Relaxed structures from a DFT study of N on As's site next to a vacancy of Ga in GaAs (F-43m)

They can include metastable forms, forms that only their symmetry keeps from distorting, and reference structures, such as a clean host or a free molecule. Many lattices were held, and may come from another functional. Learned potentials proposed many of the starting structures, and made any amorphous part.

A supercell with the defect (107 As, 107 Ga and 1 N atoms, charge -2, net moment 1 μB), relaxed in HSE06:
215
Lattice="0 0 -17.0037 17.0042 0 0 0 -17.0043 0" pbc="T T T"
Ga 11.366 -16.998 -16.995
Ga 2.72 -14.279 -16.994
Ga 16.999 -11.363 -16.996
Ga 0.004 -5.627 -16.999
Ga 14.29 -2.713 -16.976
Ga 5.628 -0.003 -17
As 1.416 -4.13 -15.684
As 4.132 -1.419 -15.687
As 15.758 -1.221 -15.663
As 1.24 -15.729 -15.648
As 7.07 -15.594 -15.594
As 12.776 -15.572 -15.588
As 4.195 -12.807 -15.606
As 9.915 -12.754 -15.588
As 15.568 -12.771 -15.591
As 1.412 -9.92 -15.591
As 7.065 -9.929 -15.597
As 12.753 -9.913 -15.589
As 4.24 -7.068 -15.6
As 9.928 -7.065 -15.597
As 15.594 -7.069 -15.593
As 7.069 -4.24 -15.6
As 12.808 -4.195 -15.605
As 9.922 -1.411 -15.592
Ga 2.766 -16.982 -14.222
Ga 5.644 -14.181 -14.179
Ga 11.346 -14.179 -14.181
Ga 17.002 -14.214 -14.2
Ga 2.82 -11.356 -14.183
Ga 8.493 -11.338 -14.176
Ga 14.176 -11.343 -14.179
Ga 0.001 -8.492 -14.176
Ga 5.653 -8.496 -14.184
Ga 11.336 -8.493 -14.175
Ga 8.496 -5.653 -14.183
Ga 2.811 -5.588 -14.248
Ga 14.178 -5.644 -14.177
Ga 5.589 -2.812 -14.247
Ga 11.357 -2.821 -14.181
Ga 16.962 -2.765 -14.225
Ga 8.494 -0.002 -14.177
Ga 14.223 -0.018 -14.21
As 4.227 -15.602 -12.773
As 9.915 -15.587 -12.755
As 1.401 -12.769 -12.764
As 7.07 -12.758 -12.761
As 12.75 -12.75 -12.75
As 4.241 -9.926 -12.768
As 9.915 -9.916 -12.757
As 15.587 -9.914 -12.755
As 7.083 -7.083 -12.767
As 12.756 -7.071 -12.76
As 1.424 -7.045 -12.793
As 4.236 -4.237 -12.773
As 9.925 -4.241 -12.767
As 15.601 -4.231 -12.769
As 1.413 -1.42 -12.754
As 7.046 -1.424 -12.793
As 12.769 -1.401 -12.763
As 15.569 -15.576 -12.736
Ga 2.825 -8.491 -11.362
Ga 0.002 -5.653 -11.35
Ga 5.66 -5.66 -11.357
Ga 8.491 -2.825 -11.361
Ga 5.652 -0.004 -11.352
Ga 11.343 -17.002 -11.34
Ga 17.002 -17.002 -11.345
Ga 2.824 -14.181 -11.347
Ga 8.492 -14.174 -11.338
Ga 14.166 -14.167 -11.321
Ga 5.657 -11.34 -11.34
Ga 11.334 -11.335 -11.337
Ga 17 -11.342 -11.34
Ga 8.499 -8.499 -11.341
Ga 14.173 -8.491 -11.337
Ga 11.339 -5.657 -11.339
Ga 2.824 -2.824 -11.34
Ga 14.179 -2.825 -11.347
As 1.415 -15.59 -9.914
As 7.073 -15.596 -9.921
As 12.747 -15.587 -9.902
As 4.242 -12.764 -9.921
As 9.913 -12.754 -9.919
As 15.587 -12.748 -9.903
As 1.419 -9.921 -9.921
As 7.082 -9.922 -9.923
As 12.754 -9.914 -9.919
As 4.25 -7.088 -9.934
As 9.922 -7.083 -9.922
As 15.595 -7.073 -9.919
As 1.418 -4.25 -9.917
As 7.088 -4.25 -9.934
As 12.763 -4.242 -9.919
As 4.25 -1.418 -9.917
As 9.921 -1.419 -9.92
As 15.59 -1.415 -9.915
Ga 0 -14.177 -8.486
Ga 5.653 -14.183 -8.493
Ga 11.327 -14.171 -8.49
Ga 2.824 -11.361 -8.486
Ga 8.497 -11.341 -8.498
Ga 14.171 -11.328 -8.49
Ga 0.002 -8.499 -8.498
Ga 5.663 -8.508 -8.505
Ga 11.341 -8.497 -8.498
Ga 2.836 -5.674 -8.507
Ga 8.508 -5.663 -8.505
Ga 14.182 -5.652 -8.491
Ga 0.009 -2.826 -8.492
Ga 5.675 -2.836 -8.507
Ga 11.361 -2.823 -8.485
Ga 2.827 -0.009 -8.491
Ga 8.5 -0.003 -8.498
Ga 14.177 0 -8.487
As 4.24 -15.599 -7.065
As 9.917 -15.595 -7.069
As 15.593 -15.592 -7.067
As 7.08 -12.764 -7.081
As 12.75 -12.751 -7.08
As 4.249 -9.934 -7.083
As 9.92 -9.92 -7.084
As 15.595 -9.916 -7.07
As 1.421 -7.084 -7.077
As 7.092 -7.092 -7.091
As 12.764 -7.079 -7.08
As 4.265 -4.264 -7.099
As 9.934 -4.248 -7.082
As 15.599 -4.239 -7.065
As 1.422 -1.422 -7.065
As 7.084 -1.421 -7.076
As 1.424 -12.791 -7.043
As 12.792 -1.423 -7.042
Ga 8.491 -14.181 -5.65
Ga 14.168 -14.168 -5.655
Ga 5.656 -11.359 -5.656
Ga 11.336 -11.335 -5.656
Ga 2.833 -8.514 -5.663
Ga 8.507 -8.506 -5.662
Ga 5.677 -5.676 -5.671
Ga 11.36 -5.655 -5.654
Ga 2.857 -2.857 -5.663
Ga 8.516 -2.832 -5.661
Ga 11.357 -16.999 -5.647
Ga 2.805 -14.252 -5.584
Ga 17.001 -11.354 -5.65
Ga 14.181 -8.49 -5.65
Ga 0.021 -5.647 -5.645
Ga 14.253 -2.804 -5.583
Ga 0.003 -0.002 -5.627
Ga 5.648 -0.021 -5.645
As 4.261 -7.101 -4.258
As 7.102 -4.26 -4.257
As 7.067 -15.601 -4.236
As 12.778 -15.596 -4.231
As 4.232 -12.777 -4.234
As 9.917 -12.761 -4.242
As 15.595 -12.773 -4.235
As 1.415 -9.928 -4.239
As 7.084 -9.933 -4.249
As 12.761 -9.916 -4.242
As 9.934 -7.082 -4.248
As 15.601 -7.065 -4.236
As 1.426 -4.228 -4.231
As 12.779 -4.231 -4.233
As 4.228 -1.426 -4.232
As 9.93 -1.415 -4.237
As 1.406 -15.681 -4.131
As 15.684 -1.405 -4.13
Ga 2.853 -5.659 -2.854
Ga 5.658 -2.853 -2.853
Ga 14.275 -16.903 -2.751
Ga 16.901 -14.269 -2.758
Ga 5.585 -14.25 -2.809
Ga 11.354 -14.174 -2.829
Ga 2.81 -11.366 -2.811
Ga 8.486 -11.359 -2.823
Ga 14.174 -11.352 -2.829
Ga 0.007 -8.497 -2.819
Ga 5.668 -8.513 -2.831
Ga 11.36 -8.484 -2.822
Ga 8.515 -5.665 -2.83
Ga 14.252 -5.582 -2.806
Ga 11.371 -2.807 -2.808
Ga 8.499 -0.006 -2.819
Ga 2.634 -0.322 -2.653
Ga 0.322 -2.635 -2.65
N 1.687 -1.687 -1.69
As 4.129 -15.703 -1.422
As 9.925 -15.59 -1.412
As 1.381 -12.792 -1.422
As 7.043 -12.796 -1.422
As 12.766 -12.765 -1.404
As 4.238 -9.929 -1.416
As 9.92 -9.919 -1.418
As 15.59 -9.923 -1.413
As 1.42 -7.064 -1.419
As 7.08 -7.078 -1.419
As 12.796 -7.042 -1.421
As 4.227 -4.228 -1.425
As 9.932 -4.236 -1.415
As 15.701 -4.127 -1.417
As 7.064 -1.42 -1.419
As 12.799 -1.381 -1.415
As 15.764 -15.753 -1.213
Ga 2.638 -2.642 -0.323
Ga 14.243 -14.244 -0.08
Ga 8.496 -14.18 -0.002
Ga 5.634 -11.371 -0.001
Ga 11.344 -11.344 -0.004
Ga 2.823 -8.496 -0.007
Ga 8.499 -8.498 -0.005
Ga 14.18 -8.494 -0.001
Ga 5.646 -5.645 -0.021
Ga 11.373 -5.632 0.001
Ga 8.497 -2.821 -0.006
